Relaxed structures: amorphous Si47Al29Li17Ba7 oxide

A learned potential made each cell by melting and quenching, and DFT then relaxed it at 0 K.

A cell of the glass, with its volume free (Al11Ba3Li7O61Si19), relaxed in r2SCAN+rVV10:
101
Lattice="10.7367 0 0 0 10.7367 0 0 0 10.7367" pbc="T T T"
O 0.412 2.744 0.057
O 7.511 6.365 0.11
O 9.262 8.238 0.118
O 5.041 10.49 0.055
Al 4.393 8.831 0.233
Si 5.805 3.599 0.261
O 4.912 4.982 0.434
O 1.013 8.167 0.468
Al 6.651 10.598 0.749
O 2.809 1.361 0.816
O 6.793 8.807 0.769
O 8.994 4.488 0.979
Li 1.788 6.37 0.978
O 10.181 0.813 1.277
O 2.156 4.399 1.313
Li 5.952 6.509 1.346
Si 10.345 8.026 1.27
Li 9.845 2.669 1.591
O 6.499 3.363 1.725
O 4.007 8.448 1.942
O 10.369 6.574 1.999
O 6.545 0.768 2.287
Si 9.649 5.15 2.322
Si 2.742 1.188 2.385
O 10.283 9.136 2.424
Si 0.001 10.686 2.479
O 1.602 0.053 2.722
O 0.038 4.026 2.759
Si 1.675 4.063 2.826
Si 6.889 2.31 2.851
O 6.212 6.082 3.047
O 4.053 0.824 3.197
O 2.245 2.589 3.227
O 8.456 2.25 3.381
Si 4.174 8.519 3.534
O 8.69 5.196 3.596
Al 5.64 0.459 3.931
O 10.234 0.453 3.94
O 2.053 5.207 3.918
O 5.666 9.197 3.891
Si 7.411 6.129 4.099
O 5.992 2.321 4.187
O 3.836 7.054 4.215
O 8.062 7.622 4.178
Li 5.067 5.453 4.335
Si 8.866 1.095 4.53
O 3.21 9.447 4.505
O 7.655 10.73 4.476
Al 7.278 9.025 4.71
Li 3.577 2.068 4.841
Li 1.259 10.478 4.918
Si 2.597 6.307 5.068
O 6.82 5.525 5.501
O 5.103 0.364 5.618
O 1.469 7.312 5.627
Si 3.781 10.174 5.882
O 2.658 0.628 6.043
O 9.243 1.575 6.017
O 3.502 5.471 6.12
O 7.221 8.907 6.47
O 0.399 9.962 6.519
O 3.262 2.978 6.847
Al 0.521 8.255 6.821
Ba 6.015 3.109 6.998
Ba 10.03 4.129 6.987
O 9.588 7.712 7.065
O 4.132 9.183 7.051
Ba 5.463 7.101 7.187
Li 5.899 10.402 7.224
Al 10.293 0.623 7.295
Si 2.483 1.623 7.384
O 0.896 1.855 7.379
Si 8.429 8.697 7.563
Al 2.948 4.526 7.719
O 1.401 5.416 7.66
O 6.67 1.107 8.004
O 8.942 10.182 7.954
O 3.237 0.998 8.635
O 4.483 5.176 8.551
O 1.079 8.035 8.609
O 9.604 1.606 8.815
Al 8.051 0.75 8.898
O 9 5.189 8.918
O 7.563 8.178 8.882
Al 1.281 6.311 9.126
O 2.447 3.74 9.361
O 0.594 10.444 9.722
Si 1.441 9.101 9.869
O 7.055 3.931 10.007
Si 4.289 5.934 9.985
O 2.771 6.415 10.1
O 2.985 9.308 10.07
Al 3.927 1.056 10.231
O 5.073 7.363 10.152
Al 10.555 1.173 10.284
Si 8.269 4.994 10.289
O 5.032 2.399 10.368
O 0.536 5.353 10.373
Si 7.712 7.942 10.495
O 7.933 0.472 10.573
Si 1.41 3.972 10.555

A cell of the glass, with its volume free (Al12Ba3Li6O60Si18), relaxed in r2SCAN+rVV10:
99
Lattice="11.1322 0 0 0 11.1322 0 0 0 11.1322" pbc="T T T"
Si 1.956 2.366 0.012
O 1.121 0.993 0.054
O 3.073 7.43 0.064
O 0.875 3.555 0.18
O 7.631 3.537 0.274
Al 10.414 0.849 0.468
Al 1.361 10.365 0.606
O 3.295 4.965 0.735
O 0.869 6.091 0.695
O 9.71 4.763 1.019
Al 3.95 8.659 1.039
Si 0.177 4.683 1.125
O 2.986 10.131 1.124
O 9.741 2.178 1.313
O 3.047 2.435 1.277
O 6.761 9.325 1.308
Si 8.775 3.44 1.383
O 11.08 10.761 1.621
Li 3.827 0.587 1.766
Si 3.774 3.86 1.782
O 5.312 3.832 2.095
O 8.653 10.551 2.631
O 0.434 4.344 2.69
O 4.407 8.254 2.652
Si 7.525 9.437 2.733
O 8.075 3.561 2.845
O 6.042 1.4 3.19
Al 6.404 3.095 3.237
O 3.075 4.271 3.241
Al 10.277 10.556 3.18
O 8.077 8.005 3.269
O 3.996 10.97 3.488
Si 1.556 4.131 3.822
O 2.115 8.262 3.84
Al 3.532 9.29 3.799
O 10.705 9.054 3.914
O 6.462 9.966 3.873
Si 5.526 0.139 4.002
Li 9.355 4.384 4.021
O 10.627 0.777 4.216
O 1.498 2.583 4.319
Ba 4.419 6.478 4.543
O 7.129 6.04 4.622
O 9.702 6.195 4.621
Si 8.336 7.169 4.661
O 5.919 3.589 4.847
Si 0.866 8.706 4.784
O 1.391 5.179 5.006
Si 0.232 1.839 5.097
O 10.354 3.094 5.445
O 1.436 10.116 5.387
O 4.215 9.089 5.473
O 5.309 0.376 5.621
Al 6.867 4.73 5.741
Al 11.125 6.074 5.661
Ba 3.794 2.481 6.013
O 0.608 7.644 5.969
O 8.242 8.046 6.009
O 1.005 1.304 6.435
Si 4.524 10.288 6.525
O 8.291 4.235 6.552
Li 7.585 9.772 6.617
O 5.718 5.457 6.837
Si 1.518 10.898 6.791
Si 9.787 3.733 6.876
O 3.147 11.082 6.979
O 10.672 5.105 7.109
O 5.592 10.02 7.686
O 8.016 0.042 7.939
O 9.857 2.632 8.023
O 0.65 10.278 7.953
O 4.931 1.45 8.343
O 4.263 3.952 8.327
Ba 8.531 6.899 8.336
Si 5.325 5.22 8.378
Li 0.716 6.007 8.479
Al 6.343 0.3 8.629
O 2.687 8.547 8.591
Al 8.913 1.349 8.745
O 10.888 7.552 8.949
Al 0.988 8.834 8.919
O 4.888 6.591 9.006
O 7.374 2.122 9.187
O 6.654 4.685 9.216
Si 4.297 2.593 9.266
O 2.155 5.626 9.508
Li 8.958 10.029 9.469
Al 3.89 7.865 9.56
O 2.783 2.357 9.765
O 7.733 8.67 10.005
O 9.646 0.548 10.106
Si 6.788 3.298 10.093
O 6.358 10.931 10.308
O 5.256 2.912 10.529
O 0.764 9.26 10.617
O 5.03 8.741 10.712
Si 6.569 9.419 10.814
Li 10.975 7.671 10.872
Si 2.341 5.981 11.008

A cell of the glass, with its volume free (Al11Ba2Li7O60Si19), relaxed in r2SCAN+rVV10:
99
Lattice="10.9155 0 0 0 10.9155 0 0 0 10.9155" pbc="T T T"
O 9.253 0.861 0.001
O 4.125 5.766 0.02
Al 9.762 4.091 0.281
Al 1.344 10.732 0.429
Li 4.912 1.951 0.707
Si 3.239 4.448 0.66
Al 7.793 8.085 0.725
Si 9.412 10.399 0.82
O 8.56 3.106 1.144
O 2.329 0.705 1.535
O 10.876 10.312 1.458
O 8.917 7.16 1.603
O 10.423 4.949 1.722
O 6.33 8.203 1.672
O 8.224 10.03 1.804
O 4.178 9.82 1.907
O 3.254 4.34 2.205
Si 3.499 0.251 2.497
O 4.654 1.423 2.539
Si 9.388 5.947 2.48
Si 8.213 3.36 2.692
Al 5.514 9.191 2.806
O 8.043 4.995 2.878
O 6.938 2.424 3.005
Li 6.774 6.948 3.265
Al 8.138 10.11 3.548
Li 0.579 10.638 3.519
Si 5.873 1.389 3.637
Ba 1.294 4.206 3.647
O 6.404 10.69 3.556
O 9.342 2.965 3.829
O 9.991 6.532 3.887
O 9.366 0.287 3.998
O 8.149 8.466 4.038
O 3.19 10.897 4.042
O 5.245 8.095 4.136
O 0.719 1.662 4.151
Si 10.089 1.638 4.493
Si 9.046 7.442 4.932
O 5.496 1.783 5.112
O 1.295 9.607 5.13
O 7.944 6.314 5.408
Si 2.693 10.361 5.493
Si 5.083 8.361 5.719
Li 9.175 4.362 5.785
O 0.082 4.555 5.922
O 9.883 8.292 5.989
O 3.784 9.246 6.039
O 9.995 1.685 6.131
O 2.66 4.907 6.105
O 5.643 4.47 6.238
Li 1.195 2.14 6.28
O 6.436 9.076 6.254
Al 0.647 8.589 6.405
O 2.529 0.659 6.513
Al 6.009 2.734 6.477
O 7.77 2.92 6.486
Al 6.724 5.889 6.546
O 5.114 6.872 6.47
O 1.239 6.991 6.514
Si 1.176 5.397 6.739
Al 4.167 5.304 6.798
O 7.826 0.322 6.867
Si 8.666 1.71 7.076
Si 7.109 9.911 7.462
O 5.441 2.011 7.937
O 1.424 9.654 7.857
O 7.528 5.873 8.023
O 1.488 2.288 8.155
O 8.177 8.908 8.17
Al 2.11 0.618 8.278
O 1.114 5.033 8.32
O 4.264 5.027 8.503
O 5.923 10.304 8.486
O 9.107 2.05 8.588
O 9.935 10.717 8.723
Si 5.203 0.83 9.018
O 2.612 7.524 8.959
O 10.739 8.152 9.012
Si 9.503 9.212 9.036
Si 1.452 8.582 9.134
O 3.632 0.387 9.174
Al 1.142 3.569 9.264
Li 2.452 5.823 9.389
Si 10.216 1.29 9.605
Si 7.641 5.784 9.613
O 0.873 0.721 9.929
Si 4.929 4.692 9.917
O 6.514 4.64 10.054
O 10.662 2.92 10.211
O 9.041 5.25 10.156
O 7.162 7.196 10.263
Ba 4.531 8.528 10.346
O 5.938 1.094 10.42
O 9.001 9.18 10.642
O 1.823 9.264 10.573
Li 7.58 1.941 10.711
O 4.281 3.406 10.723
O 1.893 4.35 10.691

A cell of the glass, with its volume free (Al11Ba3Li7O59Si18), relaxed in r2SCAN+rVV10:
98
Lattice="10.958 0 0 0 10.958 0 0 0 10.958" pbc="T T T"
O 0.252 10.893 0.061
O 8.899 0.991 0.323
O 7.363 4.054 0.543
Al 5.638 3.86 0.618
Si 8.917 4.429 0.612
O 9.152 6.08 0.585
O 7.157 9.398 0.567
Al 3.573 8.905 0.742
Si 10.171 0.516 1.19
Al 5.493 6.59 1.231
Al 8.621 8.849 1.166
O 5.253 2.227 1.268
O 2.403 10.092 1.287
Li 6.283 0.346 1.377
Ba 1.59 3.33 1.521
O 4.718 5.064 1.456
O 1.165 6.226 1.495
O 9.754 3.875 1.849
O 4.498 7.962 2.02
O 9.56 10.15 2.106
O 10.873 1.334 2.351
O 6.77 6.458 2.369
Si 4.724 1.926 2.807
O 8.164 8.491 2.875
O 3.177 1.619 2.989
Si 1.588 6.224 3.12
Li 9.605 2.552 3.165
O 5.722 0.708 3.292
O 2.432 4.918 3.333
Li 4.248 4.92 3.278
O 2.328 7.689 3.353
Li 9.937 4.842 3.526
Si 7.541 7.069 3.575
Si 3.935 7.785 3.581
O 5.126 3.266 3.714
Si 9.014 9.702 3.678
Ba 1.737 10.746 3.883
O 8.828 6.238 3.985
O 0.342 6.282 4.122
O 4.549 6.541 4.364
O 4.105 9.198 4.374
O 8.103 10.779 4.378
O 10.127 8.909 4.507
O 9.685 3.471 4.819
Al 6.543 0.526 4.85
Al 10.037 7.143 4.907
O 6.881 7.602 4.928
Si 5.49 3.314 5.315
O 6.641 2.173 5.536
Li 8.046 3.859 5.636
O 6.099 4.77 5.676
Al 5.722 6.551 5.795
O 10.466 0.97 5.916
Al 10.738 2.746 5.92
O 1.44 3.183 6.036
Si 4.454 9.367 5.99
O 5.716 10.419 6.017
O 4.145 2.942 6.126
O 9.477 6.949 6.528
O 4.951 7.97 6.636
O 3.069 9.867 6.645
Si 2.729 2.873 6.927
Li 6.773 8.927 6.981
Si 10.253 0.71 7.498
O 2.626 1.378 7.539
O 6.913 6.576 7.494
O 8.764 4.616 7.59
Si 8.529 6.26 7.605
O 10.226 2.466 7.829
O 0.445 10.631 7.929
Al 2.177 10.69 7.889
O 2.929 3.846 8.21
O 9.051 0.135 8.416
O 4.332 6.085 8.509
Si 9.098 3.44 8.681
O 6.238 8.824 8.846
Al 5.726 7.092 8.862
O 7.831 2.514 8.954
O 8.932 6.826 9.049
Si 3.702 4.824 9.264
Ba 4.478 1.492 9.425
Li 10.507 9.813 9.504
O 2.439 10.304 9.569
Al 8.147 0.973 9.68
O 6.625 0.219 9.858
O 4.856 3.917 9.978
O 0.423 6.643 10.009
O 9.663 3.996 10.097
Si 6.205 9.638 10.236
O 2.516 5.135 10.379
Si 9.838 6.941 10.362
O 5.9 6.982 10.586
O 2.759 7.68 10.841
O 2.404 1.546 10.937
Si 1.756 6.467 10.938
O 9.74 8.485 10.87
O 4.762 9.878 10.91
Si 1.923 0.041 10.954

A cell of the glass, with its volume free (Al12Ba3Li6O60Si18), relaxed in r2SCAN+rVV10:
99
Lattice="10.8309 0 0 0 10.8309 0 0 0 10.8309" pbc="T T T"
O 1.097 5.708 0.122
O 8.078 1.319 0.203
O 9.073 6.306 0.217
O 2.381 0.965 0.449
Si 3.955 0.792 0.638
Ba 5.707 3.993 0.637
O 2.276 8.188 0.627
O 10.652 1.148 0.679
Al 2.138 4.467 0.842
O 4.301 10.001 0.787
Si 9.307 1.853 1.181
O 9.499 3.474 1.253
Ba 7.16 9.731 1.366
O 3.354 5.449 1.556
Si 3.326 8.943 1.636
O 4.6 1.665 1.844
Li 1.367 1.639 1.919
O 1.262 3.481 1.941
Al 9.05 6.375 1.968
O 4.425 7.812 2.119
O 7.606 5.43 2.364
O 8.997 8.058 2.417
O 8.799 1.407 2.63
Al 10.572 4.012 2.61
Si 3.888 6.364 2.731
O 10.435 5.711 2.783
O 2.619 9.766 2.787
O 10.755 9.978 3.058
O 5.152 5.46 3.192
O 6.318 0.383 3.458
Al 5.135 1.765 3.574
O 6.653 3.276 3.594
Si 6.647 4.983 3.559
Si 9.635 8.98 3.593
O 1.71 1.379 3.833
O 2.773 6.778 3.822
Al 1.414 10.462 3.854
Al 8.223 2.345 3.976
O 3.829 3.051 4.109
Li 0.779 6.482 4.066
O 8.305 9.71 4.14
O 9.626 3.462 4.202
Si 2.319 2.638 4.652
O 1.183 3.869 4.695
O 10.259 8.058 4.833
Si 7.241 10.759 4.779
O 6.96 5.747 4.924
O 4.908 1.239 5.316
O 7.955 1.285 5.295
Al 3.198 7.646 5.327
O 3.735 9.261 5.393
Si 10.587 3.814 5.531
O 1.087 10.015 5.499
O 6.458 9.934 5.919
O 4.437 6.644 5.958
Si 0.471 8.644 6
Al 4.774 10.431 6.026
Al 4.44 2.783 6.095
Si 5.84 5.891 6.134
O 1.605 7.473 6.138
O 2.703 2.423 6.222
O 10.286 5.208 6.288
O 5.359 4.299 6.373
O 10.597 2.634 6.642
Li 8.194 7.737 6.922
O 7.78 4.158 7.233
O 6.633 6.734 7.226
Li 1.303 5.927 7.272
O 10.44 8.816 7.377
Al 9.111 5.101 7.687
O 5.148 2.338 7.757
O 4.498 10.62 7.798
Li 2.216 2.887 7.924
O 2.587 4.712 7.888
Al 6.264 3.835 8.005
Si 10.395 2.604 8.274
O 8.936 6.655 8.459
Si 5.248 0.945 8.608
Ba 5.128 8.064 8.62
O 9.204 1.568 8.652
O 10.08 4.101 8.805
O 6.808 0.5 8.872
O 0.912 2.08 8.991
O 5.149 4.877 8.996
Si 0.037 8.894 8.966
Si 3.519 4.925 9.146
O 1.026 7.598 9.162
O 0.833 10.194 9.378
Si 7.814 1.649 9.45
O 7.034 3.049 9.468
O 3.295 6.488 9.73
Si 8.585 7.348 9.898
O 9.54 8.711 9.885
O 4.697 1.258 10.102
Al 0.972 0.834 10.232
O 7.102 7.888 10.202
O 3.151 3.866 10.352
Si 1.884 7.006 10.405
Li 10.178 4.833 10.562

A cell of the glass, with its volume free (Al11Ba3Li7O61Si19), relaxed in r2SCAN+rVV10:
101
Lattice="10.9321 0 0 0 10.9321 0 0 0 10.9321" pbc="T T T"
O 2.444 5.28 0.015
O 2.736 2.866 0.08
Al 7.853 0.766 0.339
Si 3.526 1.495 0.322
O 5.751 8.094 0.273
Li 9.788 8.791 0.5
O 2.533 0.275 0.703
O 6.736 2.041 0.702
O 10.413 7.085 0.951
Si 6.61 9.205 0.97
O 5.173 5.694 1.062
O 2.932 7.59 1.089
Li 1.002 4.183 1.187
O 7.917 5.155 1.294
O 0.128 1.244 1.375
Al 3.396 5.836 1.38
O 8.018 8.485 1.538
Si 1.293 0.181 1.74
O 4.409 1.488 1.692
O 0.847 9.577 1.783
O 8.633 0.316 1.856
Si 5.914 2.002 2.059
O 9.196 2.87 2.161
Li 4.095 10.513 2.246
Si 9.73 1.364 2.334
O 5.919 9.909 2.262
Si 8.839 4.412 2.432
Al 6.436 5.331 2.412
Al 1.994 8.379 2.372
Si 10.592 6.735 2.483
O 2.55 4.855 2.622
O 10.35 5.093 2.643
O 5.684 3.513 2.659
Si 8.014 8.071 3.106
O 1.864 0.669 3.2
O 1.03 7.188 3.173
O 6.728 7.076 3.34
O 3.215 9.205 3.329
O 6.425 1.263 3.381
O 9.414 7.355 3.485
O 7.885 4.679 3.694
O 10.267 1.023 3.836
Al 6.566 10.542 3.899
O 1.061 3.002 4.04
O 5.235 5.299 4.02
Si 2.23 4.193 4.099
O 7.838 9.32 4.096
Si 5.137 3.696 4.249
Si 0.882 1.397 4.298
O 3.593 3.314 4.472
Al 5.752 6.743 4.814
Si 3.782 9.025 4.832
O 5.233 9.859 5.005
O 4.22 7.497 5.061
O 1.786 5.151 5.29
O 5.973 3.116 5.459
Ba 9.981 5.127 5.577
O 7.137 0.325 5.725
O 1.049 0.773 5.749
O 8.952 2.585 5.888
Al 7.222 2.078 6.005
O 2.82 9.504 5.987
Ba 9.444 9.624 6.154
O 6.239 6.439 6.441
Al 6.077 10.146 6.626
O 8.777 6.959 6.931
Al 1.811 10.599 6.866
Ba 3.545 5.738 7.145
O 7.008 8.829 7.346
Si 9.104 2.401 7.508
Si 7.284 7.157 7.484
O 0.623 9.469 7.568
O 7.491 2.322 7.818
O 5.203 10.925 7.836
O 9.931 1.023 7.896
O 10.009 3.685 8.036
O 2.645 0.5 8.113
O 1.715 4.207 8.763
Si 3.968 10.924 8.864
O 6.9 6.727 9.039
Li 5.714 2.645 9.069
Si 0.243 9.105 9.121
O 4.342 4.071 9.194
Si 0.191 3.769 9.271
Li 7.796 9.043 9.314
O 9.656 8.656 9.373
Si 10.432 0.974 9.501
O 4.046 6.875 9.472
O 0.468 2.237 9.701
O 1.357 8.067 9.719
O 3.739 9.599 9.717
Si 2.932 4.107 9.922
O 0.308 10.576 9.9
O 4.428 1.169 9.96
O 9.053 1.292 10.215
Al 3.064 8.104 10.23
Al 5.573 6.651 10.282
O 10.653 4.731 10.44
Li 0.73 6.417 10.575
O 7.12 10.216 10.739
Li 9.164 5.875 10.868
